Relaxed surfaces of SbMg2Cu3O6 (C2/m)

Miller indices refer to the conventional cell with roughly a = 5.3 Å, b = 9.3 Å, c = 6.0 Å, beta = 107.3°. A slab's termination, or an adsorbate's site, needn't be the most stable one. Unless it was free, the lattice is the bulk crystal's, which may come from another functional.

A (010) slab (9 Cu, 6 Mg, 18 O and 3 Sb atoms), relaxed in r2SCAN:
36
Lattice="5.3486 0 0 1.8099 5.7325 0 0 0 26.6824" pbc="T T F"
Mg 0 0 7.345
O 3.656 1.033 7.26
O 3.502 4.7 7.26
Cu 3.579 2.866 7.391
Sb 2.674 0 8.649
O 0.976 1.049 8.721
O 6.182 4.684 8.721
Cu 0.905 2.866 8.807
Cu 3.579 2.866 10.146
O 3.525 1.019 10.17
O 3.633 4.714 10.17
Mg 0 0 10.277
Mg 2.674 0 11.778
O 0.855 1.028 11.861
Cu 0.905 2.866 11.885
O 6.303 4.705 11.861
Sb 0 0 13.341
O 3.638 1.026 13.341
Cu 3.579 2.866 13.341
O 3.521 4.706 13.341
O 0.855 1.028 14.822
Cu 0.905 2.866 14.798
O 6.303 4.705 14.822
Mg 2.674 0 14.904
Mg 0 0 16.405
O 3.525 1.019 16.513
Cu 3.579 2.866 16.537
O 3.633 4.714 16.513
Cu 0.905 2.866 17.875
Sb 2.674 0 18.034
O 0.976 1.049 17.961
O 6.182 4.684 17.961
Mg 0 0 19.338
Cu 3.579 2.866 19.291
O 3.656 1.033 19.423
O 3.502 4.7 19.423

A (100) slab (15 Cu, 10 Mg, 30 O and 5 Sb atoms), relaxed in r2SCAN:
60
Lattice="6.0114 0 0 0 9.2709 0 0 0 25.7397" pbc="T T F"
O 0.495 0 7.234
O 0.488 3.164 7.283
O 0.488 6.107 7.283
Mg 5.442 1.496 7.802
Cu 2.249 3.223 7.791
Cu 2.249 6.048 7.791
Mg 5.442 7.775 7.802
Cu 2.169 0 7.857
Sb 5.38 4.635 7.873
O 4.051 3.161 8.152
O 4.051 6.11 8.152
O 3.965 0 8.348
O 5.663 4.635 9.798
O 5.627 1.508 9.854
O 5.627 7.763 9.854
Sb 4.391 0 10.297
Cu 1.389 1.449 10.34
Mg 4.381 3.073 10.326
Mg 4.381 6.198 10.326
Cu 1.389 7.822 10.34
Cu 1.398 4.635 10.387
O 3.16 1.484 10.823
O 3.16 7.787 10.823
O 3.147 4.635 10.919
O 4.863 0 12.246
O 4.829 3.153 12.372
O 4.829 6.118 12.372
Cu 0.59 0 12.87
Mg 3.596 1.535 12.87
Cu 0.59 3.179 12.87
Sb 3.596 4.635 12.87
Cu 0.59 6.092 12.87
Mg 3.596 7.736 12.87
O 2.363 3.153 13.368
O 2.363 6.118 13.368
O 2.329 0 13.493
O 4.045 4.635 14.82
O 4.032 1.484 14.916
O 4.032 7.787 14.916
Sb 2.801 0 15.443
Cu 5.803 1.449 15.4
Mg 2.811 3.073 15.414
Cu 5.794 4.635 15.353
Mg 2.811 6.198 15.414
Cu 5.803 7.822 15.4
O 1.565 1.508 15.886
O 1.529 4.635 15.942
O 1.565 7.763 15.886
O 3.227 0 17.391
O 3.141 3.161 17.587
O 3.141 6.11 17.587
Cu 5.023 0 17.883
Mg 1.75 1.496 17.938
Cu 4.943 3.223 17.948
Sb 1.812 4.635 17.867
Cu 4.943 6.048 17.948
Mg 1.75 7.775 17.938
O 0.685 0 18.505
O 0.692 3.164 18.457
O 0.692 6.107 18.457

A (13-1) slab (15 Cu, 10 Mg, 30 O and 5 Sb atoms), relaxed in r2SCAN:
60
Lattice="6.7368 0 0 -2.5225 8.2519 0 0 0 25.7839" pbc="T T F"
O 0.946 4.735 7.25
O -0.49 1.893 7.289
O 2.391 7.521 7.3
Cu -0.526 5.611 7.743
Cu 3.317 0.01 7.812
Mg 1.183 2.915 7.824
Mg 2.584 5.57 7.816
Sb 6.59 0.068 7.873
Cu 4.71 2.66 7.918
O 1.698 0.806 8.178
O 4.59 6.408 8.164
O 3.179 3.566 8.374
O 6.321 0.206 9.801
O 1.026 2.983 9.875
O 2.408 5.668 9.866
Mg 1.426 1.015 10.339
Cu 4.781 1.067 10.343
Sb 2.803 3.769 10.326
Mg 4.241 6.491 10.33
Cu -0.564 3.747 10.379
Cu 0.851 6.476 10.42
O 4.579 4.519 10.846
O 3.227 1.888 10.854
O -0.694 7.32 10.945
O 2.388 3.982 12.271
O 0.981 1.158 12.385
O 3.85 6.769 12.381
Cu 0.851 4.834 12.817
Mg 2.807 2.036 12.896
Mg 4.217 4.773 12.888
Sb -1.118 7.531 12.892
Cu 2.251 7.531 12.892
Cu -0.564 1.975 12.966
O 3.174 0.04 13.403
O -0.694 5.651 13.399
O 4.635 2.827 13.513
O -1.541 7.742 14.839
O 2.445 2.29 14.938
O 3.797 4.921 14.93
Cu 6.173 0.333 15.364
Cu 0.851 3.062 15.405
Cu 2.243 5.742 15.441
Mg -1.139 5.794 15.445
Mg 2.783 0.318 15.454
Sb 4.221 3.041 15.458
O 4.616 1.141 15.918
O -0.739 3.826 15.909
O 0.703 6.603 15.983
O 3.845 3.243 17.41
O 2.434 0.402 17.619
O -1.411 6.003 17.606
Cu 2.314 4.149 17.865
Sb 0.433 6.741 17.91
Cu 0.813 1.198 18.04
Mg 4.44 1.24 17.968
Mg -0.896 3.894 17.96
Cu 3.707 6.8 17.972
O 6.078 2.074 18.534
O 0.777 4.916 18.495
O 2.11 7.54 18.483
